Relaxed structures from a DFT study of Pd at the Σ3 (112)[1-10] symmetric tilt grain boundary in fcc Cu

They can include metastable forms and reference structures, such as a clean host or a free molecule. Learned potentials proposed many of the starting structures, and made any amorphous part.

A periodic cell (Cu231Pd), relaxed in r2SCAN with the first 20 atoms held:
232
Lattice="5.0567 6.1932 0 -5.0567 6.1932 0 0 0 42.5377" pbc="T T T"
Cu 0 0.061 0.922
Cu -1.264 4.151 0.874
Cu 1.264 4.15 0.874
Cu -2.528 6.254 0.922
Cu 0 6.254 0.922
Cu 2.528 6.254 0.922
Cu -1.264 10.344 0.874
Cu 1.264 10.344 0.874
Cu -2.529 3.63 40.982
Cu 0 3.63 40.982
Cu 2.529 3.63 40.982
Cu 0 9.823 40.982
Cu -3.793 5.758 41.424
Cu -1.264 5.758 41.424
Cu 1.264 5.758 41.424
Cu 3.793 5.758 41.424
Cu -1.264 1.926 42.401
Cu 1.264 1.926 42.401
Cu -1.264 8.119 42.401
Cu 1.264 8.119 42.401
Cu 0.001 2.33 2.024
Cu -2.527 8.523 2.024
Cu 0.001 8.523 2.024
Cu 2.53 8.523 2.024
Cu -3.791 6.583 2.958
Cu -1.262 6.583 2.958
Cu 1.266 6.583 2.958
Cu 3.794 6.583 2.958
Cu -2.525 4.498 3.234
Cu 0.003 4.498 3.234
Cu 2.531 4.498 3.234
Cu 0.003 10.691 3.235
Cu -1.262 2.538 4.208
Cu 1.267 2.538 4.208
Cu -1.262 8.732 4.209
Cu 1.267 8.732 4.208
Cu 0.001 0.491 5.03
Cu -2.527 6.684 5.03
Cu 0.001 6.684 5.03
Cu 2.53 6.684 5.03
Cu -1.263 4.62 5.552
Cu 1.265 4.62 5.553
Cu -1.263 10.813 5.553
Cu 1.265 10.813 5.553
Cu 0.001 2.587 6.394
Cu -2.528 8.78 6.395
Cu 0.001 8.78 6.395
Cu 2.529 8.78 6.394
Cu -3.793 6.71 7.156
Cu -1.265 6.71 7.156
Cu 1.264 6.71 7.156
Cu 3.792 6.71 7.156
Cu -2.531 4.65 7.798
Cu -0.002 4.65 7.798
Cu 2.526 4.65 7.799
Cu -0.003 10.843 7.799
Cu -1.266 2.597 8.579
Cu 1.261 2.598 8.58
Cu -1.267 8.79 8.58
Cu 1.262 8.791 8.58
Cu -0.004 0.531 9.319
Cu -2.532 6.724 9.318
Cu -0.003 6.724 9.318
Cu 2.525 6.724 9.319
Cu -3.798 4.665 10.009
Cu -1.269 4.664 10.008
Cu 1.26 4.665 10.009
Cu 3.788 4.664 10.01
Cu -0.006 2.605 10.766
Cu -2.534 8.799 10.766
Cu -0.004 8.799 10.766
Cu 2.525 8.799 10.767
Cu -3.799 6.736 11.498
Cu -1.27 6.737 11.494
Cu 1.26 6.736 11.498
Cu 3.787 6.737 11.499
Cu -2.535 4.673 12.2
Cu -0.007 4.673 12.2
Cu 2.521 4.675 12.203
Cu -0.006 10.868 12.203
Cu -1.271 2.612 12.964
Cu 1.255 2.614 12.959
Cu -1.271 8.807 12.956
Cu 1.26 8.807 12.959
Cu -0.008 0.553 13.685
Cu -2.536 6.746 13.676
Cu -0.008 6.746 13.676
Cu 2.521 6.747 13.685
Cu -3.797 4.683 14.386
Cu -1.273 4.681 14.384
Cu 1.251 4.683 14.386
Cu 3.784 4.684 14.387
Cu -0.01 2.621 15.17
Cu -2.54 8.814 15.155
Cu -0.007 8.814 15.155
Cu 2.519 8.814 15.17
Cu -3.798 6.764 15.863
Cu -1.274 6.753 15.855
Cu 1.249 6.764 15.863
Cu 3.783 6.757 15.873
Cu 2.5 4.692 16.545
Cu 0.008 10.885 16.545
Cu -2.533 4.69 16.561
Cu -0.017 4.69 16.562
Cu -1.275 2.636 17.397
Cu 1.262 2.636 17.396
Cu -1.275 8.788 17.356
Cu 1.245 8.829 17.395
Cu 0.006 0.61 18.034
Cu -2.535 6.771 18.036
Cu -0.015 6.771 18.036
Cu 2.5 6.803 18.035
Cu -3.755 4.687 18.733
Cu -1.275 4.687 18.735
Cu 1.204 4.688 18.734
Pd 3.782 4.69 18.771
Cu -0.008 2.668 19.711
Cu -2.553 8.817 19.737
Cu 0 8.817 19.737
Cu 2.514 8.862 19.71
Cu -3.811 6.711 20.165
Cu -1.275 6.705 20.166
Cu 1.259 6.712 20.165
Cu 3.781 6.778 20.198
Cu -1.276 4.353 21.135
Cu 1.262 4.358 21.133
Cu 1.242 10.55 21.133
Cu -1.276 10.532 21.22
Cu 1.249 2.127 22.139
Cu 1.248 8.32 22.14
Cu -0.011 0.026 22.217
Cu -1.28 2.135 22.163
Cu -2.545 6.21 22.204
Cu -0.009 6.21 22.204
Cu 2.514 6.219 22.217
Cu -1.279 8.302 22.171
Cu -2.546 3.947 23.301
Cu -0.013 3.948 23.301
Cu 2.505 3.938 23.322
Cu -0.007 10.131 23.322
Cu -3.807 5.884 24.247
Cu -1.279 5.886 24.239
Cu 1.248 5.883 24.247
Cu 3.777 5.88 24.248
Cu -0.017 1.777 24.511
Cu -2.546 7.967 24.526
Cu -0.016 7.967 24.526
Cu 2.512 7.97 24.512
Cu -1.281 3.737 25.487
Cu 1.244 3.735 25.497
Cu -1.281 9.927 25.5
Cu 1.251 9.928 25.497
Cu -2.542 5.786 26.315
Cu -0.017 5.786 26.315
Cu 2.512 5.785 26.318
Cu -0.015 11.978 26.318
Cu -1.279 1.658 26.835
Cu 1.249 1.657 26.84
Cu 1.251 7.85 26.84
Cu -1.279 7.85 26.843
Cu -2.541 3.692 27.681
Cu -0.016 3.692 27.68
Cu 2.513 3.692 27.683
Cu -0.013 9.885 27.683
Cu -3.805 5.764 28.443
Cu -1.277 5.764 28.443
Cu 1.25 5.764 28.443
Cu 3.78 5.764 28.442
Cu -0.012 1.632 29.085
Cu -2.54 7.825 29.087
Cu -0.011 7.825 29.087
Cu 2.518 7.825 29.085
Cu -1.275 3.687 29.868
Cu 1.252 3.687 29.867
Cu -1.275 9.88 29.867
Cu 1.254 9.88 29.867
Cu -2.538 5.755 30.606
Cu -0.01 5.755 30.605
Cu 2.518 5.754 30.605
Cu -0.01 11.948 30.605
Cu -1.273 1.623 31.297
Cu 1.255 1.623 31.297
Cu -1.273 7.816 31.298
Cu 1.256 7.816 31.297
Cu -2.537 3.683 32.055
Cu -0.008 3.683 32.055
Cu 2.52 3.683 32.054
Cu -0.008 9.876 32.054
Cu -3.8 5.747 32.783
Cu -1.272 5.747 32.784
Cu 1.257 5.747 32.783
Cu 3.785 5.747 32.783
Cu -0.006 1.617 33.492
Cu -2.535 7.811 33.492
Cu -0.006 7.811 33.492
Cu 2.522 7.811 33.492
Cu -1.27 3.679 34.248
Cu 1.258 3.679 34.248
Cu -1.27 9.872 34.248
Cu 1.258 9.872 34.248
Cu -2.533 5.741 34.965
Cu -0.005 5.741 34.965
Cu 2.524 5.741 34.965
Cu -0.005 11.935 34.965
Cu -1.268 1.614 35.677
Cu 1.26 1.614 35.677
Cu -1.268 7.807 35.677
Cu 1.26 7.807 35.677
Cu -2.532 3.675 36.453
Cu -0.003 3.675 36.453
Cu 2.525 3.675 36.453
Cu -0.004 9.868 36.453
Cu -3.795 5.733 37.144
Cu -1.267 5.733 37.144
Cu 1.262 5.733 37.144
Cu 3.79 5.733 37.143
Cu -0.001 1.611 37.852
Cu -2.53 7.804 37.852
Cu -0.002 7.804 37.852
Cu 2.527 7.804 37.852
Cu -1.265 3.67 38.679
Cu 1.263 3.67 38.679
Cu -1.265 9.863 38.679
Cu 1.263 9.863 38.679
Cu -2.529 5.721 39.306
Cu 0 5.721 39.306
Cu 2.528 5.721 39.306
Cu 0 11.915 39.306
Cu -1.263 1.607 40.013
Cu 1.265 1.607 40.013
Cu -1.263 7.8 40.012
Cu 1.265 7.8 40.012

A periodic cell (Cu231Pd), relaxed in r2SCAN with the first 20 atoms held:
232
Lattice="5.0567 6.1932 0 -5.0567 6.1932 0 0 0 42.5377" pbc="T T T"
Cu 0 0.061 0.922
Cu -1.264 4.151 0.874
Cu 1.264 4.15 0.874
Cu -2.528 6.254 0.922
Cu 0 6.254 0.922
Cu 2.528 6.254 0.922
Cu -1.264 10.344 0.874
Cu 1.264 10.344 0.874
Cu -2.529 3.63 40.982
Cu 0 3.63 40.982
Cu 2.529 3.63 40.982
Cu 0 9.823 40.982
Cu -3.793 5.758 41.424
Cu -1.264 5.758 41.424
Cu 1.264 5.758 41.424
Cu 3.793 5.758 41.424
Cu -1.264 1.926 42.401
Cu 1.264 1.926 42.401
Cu -1.264 8.119 42.401
Cu 1.264 8.119 42.401
Cu 0.002 2.329 2.024
Cu -2.527 8.522 2.024
Cu 0.002 8.522 2.024
Cu 2.53 8.522 2.023
Cu -3.791 6.58 2.957
Cu -1.262 6.58 2.957
Cu 1.266 6.58 2.957
Cu 3.794 6.58 2.957
Cu -2.525 4.495 3.235
Cu 0.003 4.495 3.236
Cu 2.532 4.495 3.236
Cu 0.003 10.688 3.236
Cu -1.262 2.533 4.208
Cu 1.267 2.534 4.208
Cu -1.261 8.727 4.208
Cu 1.267 8.727 4.208
Cu 0.002 0.484 5.028
Cu -2.527 6.677 5.029
Cu 0.002 6.677 5.029
Cu 2.53 6.677 5.029
Cu -1.263 4.613 5.553
Cu 1.265 4.613 5.553
Cu -1.263 10.806 5.554
Cu 1.265 10.806 5.553
Cu 0.001 2.578 6.394
Cu -2.527 8.771 6.394
Cu 0.001 8.771 6.394
Cu 2.529 8.771 6.394
Cu -3.793 6.7 7.155
Cu -1.264 6.7 7.155
Cu 1.264 6.7 7.155
Cu 3.792 6.7 7.155
Cu -2.53 4.64 7.798
Cu -0.001 4.64 7.798
Cu 2.527 4.64 7.799
Cu -0.002 10.833 7.799
Cu -1.266 2.586 8.579
Cu 1.262 2.586 8.579
Cu -1.266 8.78 8.579
Cu 1.263 8.78 8.579
Cu -0.003 0.519 9.317
Cu -2.531 6.712 9.316
Cu -0.002 6.713 9.316
Cu 2.526 6.713 9.317
Cu -3.796 4.652 10.009
Cu -1.268 4.652 10.007
Cu 1.26 4.652 10.009
Cu 3.789 4.652 10.009
Cu -0.004 2.593 10.765
Cu -2.533 8.786 10.765
Cu -0.004 8.786 10.765
Cu 2.525 8.786 10.765
Cu -3.798 6.722 11.495
Cu -1.269 6.723 11.494
Cu 1.26 6.722 11.495
Cu 3.788 6.723 11.496
Cu -2.533 4.66 12.201
Cu -0.007 4.66 12.201
Cu 2.522 4.66 12.202
Cu -0.005 10.853 12.202
Cu -1.27 2.599 12.959
Cu 1.257 2.598 12.957
Cu -1.27 8.792 12.956
Cu 1.26 8.791 12.957
Cu -0.007 0.537 13.679
Cu -2.535 6.73 13.676
Cu -0.007 6.73 13.676
Cu 2.522 6.73 13.679
Cu -3.796 4.665 14.384
Cu -1.272 4.665 14.39
Cu 1.252 4.665 14.384
Cu 3.785 4.667 14.385
Cu -0.01 2.605 15.164
Cu -2.538 8.797 15.155
Cu -0.007 8.797 15.155
Cu 2.522 8.798 15.164
Cu -3.799 6.74 15.857
Cu -1.273 6.738 15.858
Cu 1.253 6.74 15.857
Cu 3.784 6.743 15.863
Cu 2.511 4.672 16.549
Cu -0.001 10.866 16.549
Cu -2.536 4.671 16.569
Cu -0.012 4.671 16.57
Cu -1.274 2.617 17.398
Cu 1.251 2.611 17.378
Cu -1.274 8.799 17.369
Cu 1.257 8.804 17.378
Cu -0.006 0.565 18.026
Cu -2.538 6.75 18.029
Cu -0.011 6.75 18.029
Cu 2.513 6.758 18.026
Cu -3.807 4.67 18.731
Cu -1.275 4.683 18.741
Cu 1.257 4.671 18.731
Cu 3.782 4.686 18.662
Cu -2.558 8.815 19.639
Cu 0.008 8.815 19.639
Cu -0.013 2.65 19.697
Cu 2.52 8.843 19.697
Cu 3.783 6.733 20.146
Cu -3.804 6.704 20.156
Cu -1.274 6.731 20.173
Cu 1.256 6.706 20.156
Cu 1.211 4.345 21.129
Cu -1.275 4.352 21.13
Pd -1.275 10.508 21.119
Cu 1.297 10.537 21.128
Cu -1.278 2.131 22.128
Cu 1.264 2.128 22.137
Cu 1.238 8.321 22.139
Cu 0.004 0.045 22.213
Cu -2.546 6.197 22.199
Cu -0.005 6.198 22.2
Cu 2.502 6.238 22.213
Cu -1.278 8.256 22.276
Cu -2.536 3.938 23.307
Cu -0.019 3.938 23.306
Cu 2.493 3.942 23.337
Cu 0.009 10.134 23.337
Cu -3.801 5.888 24.246
Cu -1.278 5.896 24.235
Cu 1.246 5.888 24.245
Cu 3.779 5.883 24.236
Cu -0.017 1.779 24.515
Cu 2.514 7.972 24.515
Cu -2.55 7.971 24.56
Cu -0.009 7.971 24.56
Cu -1.279 3.748 25.494
Cu 1.241 3.746 25.503
Cu -1.279 9.94 25.505
Cu 1.258 9.939 25.504
Cu -2.54 5.801 26.318
Cu -0.017 5.801 26.318
Cu 2.514 5.799 26.314
Cu -0.014 11.992 26.314
Cu -1.278 1.672 26.84
Cu 1.247 1.67 26.853
Cu -1.278 7.864 26.86
Cu 1.254 7.863 26.853
Cu -2.54 3.707 27.687
Cu -0.015 3.707 27.687
Cu 2.513 3.707 27.687
Cu -0.012 9.9 27.688
Cu -3.805 5.778 28.445
Cu -1.276 5.777 28.448
Cu 1.252 5.778 28.444
Cu 3.78 5.78 28.443
Cu -0.012 1.645 29.092
Cu -2.54 7.838 29.095
Cu -0.009 7.838 29.095
Cu 2.519 7.839 29.092
Cu -1.275 3.699 29.873
Cu 1.253 3.7 29.871
Cu -1.275 9.893 29.87
Cu 1.254 9.893 29.871
Cu -2.538 5.766 30.609
Cu -0.009 5.766 30.609
Cu 2.519 5.766 30.607
Cu -0.01 11.96 30.607
Cu -1.272 1.633 31.303
Cu 1.255 1.634 31.302
Cu -1.272 7.827 31.303
Cu 1.257 7.827 31.302
Cu -2.536 3.693 32.059
Cu -0.008 3.693 32.059
Cu 2.52 3.694 32.057
Cu -0.008 9.887 32.058
Cu -3.8 5.757 32.786
Cu -1.271 5.756 32.787
Cu 1.258 5.756 32.787
Cu 3.786 5.756 32.786
Cu -0.006 1.626 33.495
Cu -2.535 7.82 33.495
Cu -0.005 7.82 33.495
Cu 2.523 7.82 33.495
Cu -1.27 3.687 34.251
Cu 1.259 3.687 34.251
Cu -1.27 9.88 34.251
Cu 1.259 9.88 34.251
Cu -2.533 5.748 34.968
Cu -0.004 5.748 34.968
Cu 2.524 5.748 34.968
Cu -0.005 11.942 34.968
Cu -1.268 1.62 35.68
Cu 1.261 1.62 35.679
Cu -1.268 7.813 35.679
Cu 1.261 7.814 35.679
Cu -2.532 3.681 36.455
Cu -0.003 3.681 36.455
Cu 2.525 3.681 36.455
Cu -0.003 9.874 36.455
Cu -3.795 5.738 37.145
Cu -1.266 5.738 37.145
Cu 1.262 5.738 37.145
Cu 3.79 5.738 37.145
Cu -0.001 1.614 37.853
Cu -2.529 7.808 37.853
Cu -0.001 7.808 37.853
Cu 2.527 7.808 37.853
Cu -1.265 3.672 38.681
Cu 1.264 3.672 38.68
Cu -1.265 9.866 38.68
Cu 1.263 9.866 38.68
Cu -2.529 5.724 39.306
Cu 0 5.724 39.306
Cu 2.528 5.724 39.307
Cu 0 11.917 39.306
Cu -1.263 1.608 40.013
Cu 1.265 1.608 40.013
Cu -1.263 7.801 40.013
Cu 1.265 7.801 40.013

A periodic cell (Cu231Pd), relaxed in r2SCAN with the first 20 atoms held:
232
Lattice="5.0567 6.1932 0 -5.0567 6.1932 0 0 0 42.5377" pbc="T T T"
Cu 0 0.061 0.922
Cu -1.264 4.151 0.874
Cu 1.264 4.15 0.874
Cu -2.528 6.254 0.922
Cu 0 6.254 0.922
Cu 2.528 6.254 0.922
Cu -1.264 10.344 0.874
Cu 1.264 10.344 0.874
Cu -2.529 3.63 40.982
Cu 0 3.63 40.982
Cu 2.529 3.63 40.982
Cu 0 9.823 40.982
Cu -3.793 5.758 41.424
Cu -1.264 5.758 41.424
Cu 1.264 5.758 41.424
Cu 3.793 5.758 41.424
Cu -1.264 1.926 42.401
Cu 1.264 1.926 42.401
Cu -1.264 8.119 42.401
Cu 1.264 8.119 42.401
Cu 0.001 2.331 2.024
Cu -2.527 8.525 2.023
Cu 0.001 8.525 2.023
Cu 2.53 8.525 2.023
Cu -3.791 6.587 2.958
Cu -1.263 6.587 2.958
Cu 1.266 6.587 2.958
Cu 3.794 6.587 2.958
Cu -2.526 4.502 3.23
Cu 0.003 4.503 3.23
Cu 2.531 4.502 3.23
Cu 0.003 10.696 3.23
Cu -1.262 2.546 4.207
Cu 1.267 2.546 4.207
Cu -1.262 8.74 4.207
Cu 1.267 8.74 4.207
Cu 0.001 0.502 5.029
Cu -2.527 6.695 5.03
Cu 0.001 6.696 5.03
Cu 2.53 6.695 5.029
Cu -1.264 4.631 5.548
Cu 1.264 4.631 5.548
Cu -1.264 10.824 5.548
Cu 1.265 10.825 5.548
Cu 0 2.6 6.393
Cu -2.528 8.793 6.393
Cu 0 8.794 6.393
Cu 2.529 8.793 6.393
Cu -3.794 6.725 7.154
Cu -1.266 6.725 7.154
Cu 1.263 6.725 7.153
Cu 3.792 6.725 7.153
Cu -2.531 4.665 7.794
Cu -0.002 4.666 7.795
Cu 2.526 4.665 7.793
Cu -0.003 10.859 7.795
Cu -1.266 2.614 8.577
Cu 1.262 2.614 8.578
Cu -1.267 8.807 8.578
Cu 1.261 8.807 8.577
Cu -0.004 0.549 9.315
Cu -2.532 6.742 9.316
Cu -0.004 6.742 9.314
Cu 2.525 6.742 9.313
Cu -3.799 4.683 10.005
Cu -1.269 4.683 10.005
Cu 1.26 4.683 10.006
Cu 3.786 4.682 10.006
Cu -0.004 2.626 10.765
Cu -2.534 8.819 10.767
Cu -0.006 8.819 10.765
Cu 2.523 8.819 10.76
Cu -3.8 6.757 11.491
Cu -1.27 6.757 11.491
Cu 1.259 6.756 11.489
Cu 3.785 6.756 11.489
Cu -2.536 4.696 12.197
Cu -0.005 4.696 12.2
Cu 2.521 4.694 12.205
Cu -0.01 10.889 12.2
Cu -1.273 2.636 12.952
Cu 1.256 2.637 12.962
Cu -1.271 8.83 12.961
Cu 1.258 8.829 12.952
Cu -0.015 0.577 13.669
Cu -2.537 6.771 13.668
Cu -0.002 6.77 13.669
Cu 2.52 6.768 13.674
Cu -3.803 4.705 14.381
Cu -1.273 4.705 14.381
Cu 1.255 4.707 14.394
Cu 3.783 4.707 14.394
Cu -0.017 2.654 15.16
Cu -2.538 8.84 15.168
Cu -0.003 8.847 15.16
Cu 2.519 8.835 15.155
Cu -3.825 6.784 15.823
Cu -1.253 6.783 15.823
Cu 1.259 6.784 15.858
Cu 3.777 6.784 15.858
Cu -2.539 4.687 16.553
Cu -0.016 4.723 16.572
Cu 2.517 4.721 16.574
Cu -0.006 10.917 16.573
Cu -1.282 2.647 17.391
Cu 1.225 2.69 17.379
Cu 1.26 8.84 17.391
Cu -1.247 8.883 17.379
Cu -0.048 0.6 18.041
Pd -2.54 6.798 18.038
Cu 0.025 6.793 18.041
Cu 2.517 6.79 18.042
Cu -1.254 4.674 18.756
Cu 1.258 4.707 18.751
Cu 3.773 4.707 18.752
Cu 1.228 10.867 18.756
Cu -0.01 2.672 19.713
Cu -2.541 8.878 19.742
Cu -0.014 8.865 19.713
Cu 2.517 8.866 19.717
Cu -3.833 6.728 20.206
Cu -1.247 6.728 20.206
Cu 1.261 6.736 20.178
Cu 3.774 6.736 20.178
Cu -1.277 4.375 21.149
Cu 1.25 4.38 21.145
Cu -1.273 10.573 21.146
Cu 1.254 10.569 21.149
Cu -1.28 2.146 22.134
Cu 1.248 2.148 22.144
Cu -1.278 8.341 22.144
Cu 1.249 8.34 22.133
Cu -0.019 0.042 22.235
Cu -2.541 6.234 22.229
Cu -0.006 6.236 22.235
Cu 2.515 6.235 22.228
Cu -2.543 3.953 23.308
Cu -0.015 3.955 23.308
Cu 2.513 3.955 23.306
Cu -0.015 10.148 23.308
Cu -3.808 5.883 24.261
Cu -1.279 5.883 24.261
Cu 1.251 5.882 24.263
Cu 3.775 5.882 24.263
Cu -0.018 1.778 24.503
Cu -2.545 7.971 24.502
Cu -0.016 7.972 24.503
Cu 2.512 7.971 24.5
Cu -1.281 3.728 25.493
Cu 1.248 3.727 25.494
Cu -1.281 9.92 25.494
Cu 1.248 9.921 25.493
Cu -2.544 5.772 26.327
Cu -0.015 5.773 26.327
Cu 2.513 5.772 26.33
Cu -0.015 11.966 26.327
Cu -1.279 1.646 26.831
Cu 1.25 1.646 26.831
Cu -1.279 7.839 26.832
Cu 1.25 7.84 26.831
Cu -2.543 3.678 27.682
Cu -0.014 3.678 27.681
Cu 2.514 3.677 27.683
Cu -0.014 9.871 27.681
Cu -3.805 5.751 28.448
Cu -1.277 5.751 28.448
Cu 1.251 5.751 28.448
Cu 3.78 5.751 28.448
Cu -0.011 1.62 29.082
Cu -2.54 7.812 29.083
Cu -0.011 7.813 29.083
Cu 2.517 7.812 29.084
Cu -1.275 3.673 29.867
Cu 1.253 3.674 29.867
Cu -1.275 9.867 29.868
Cu 1.253 9.867 29.867
Cu -2.538 5.743 30.608
Cu -0.01 5.743 30.608
Cu 2.518 5.743 30.607
Cu -0.01 11.936 30.608
Cu -1.273 1.612 31.296
Cu 1.255 1.612 31.296
Cu -1.273 7.805 31.296
Cu 1.256 7.805 31.296
Cu -2.537 3.672 32.055
Cu -0.008 3.673 32.055
Cu 2.52 3.673 32.055
Cu -0.008 9.866 32.055
Cu -3.8 5.737 32.785
Cu -1.272 5.737 32.785
Cu 1.257 5.737 32.785
Cu 3.785 5.737 32.785
Cu -0.006 1.609 33.492
Cu -2.535 7.802 33.491
Cu -0.006 7.802 33.491
Cu 2.522 7.802 33.492
Cu -1.27 3.671 34.248
Cu 1.258 3.671 34.248
Cu -1.27 9.864 34.248
Cu 1.258 9.864 34.248
Cu -2.533 5.734 34.966
Cu -0.005 5.734 34.966
Cu 2.524 5.734 34.966
Cu -0.005 11.928 34.966
Cu -1.268 1.607 35.678
Cu 1.26 1.607 35.677
Cu -1.268 7.801 35.677
Cu 1.26 7.801 35.677
Cu -2.532 3.67 36.453
Cu -0.004 3.67 36.453
Cu 2.525 3.669 36.453
Cu -0.003 9.863 36.453
Cu -3.795 5.728 37.144
Cu -1.267 5.728 37.144
Cu 1.262 5.728 37.144
Cu 3.79 5.728 37.144
Cu -0.001 1.607 37.852
Cu -2.53 7.8 37.852
Cu -0.002 7.8 37.852
Cu 2.527 7.8 37.852
Cu -1.265 3.667 38.679
Cu 1.263 3.667 38.679
Cu -1.265 9.86 38.679
Cu 1.263 9.86 38.679
Cu -2.529 5.719 39.306
Cu 0 5.719 39.306
Cu 2.528 5.719 39.306
Cu 0 11.912 39.306
Cu -1.263 1.606 40.013
Cu 1.265 1.606 40.013
Cu -1.263 7.799 40.013
Cu 1.265 7.799 40.013
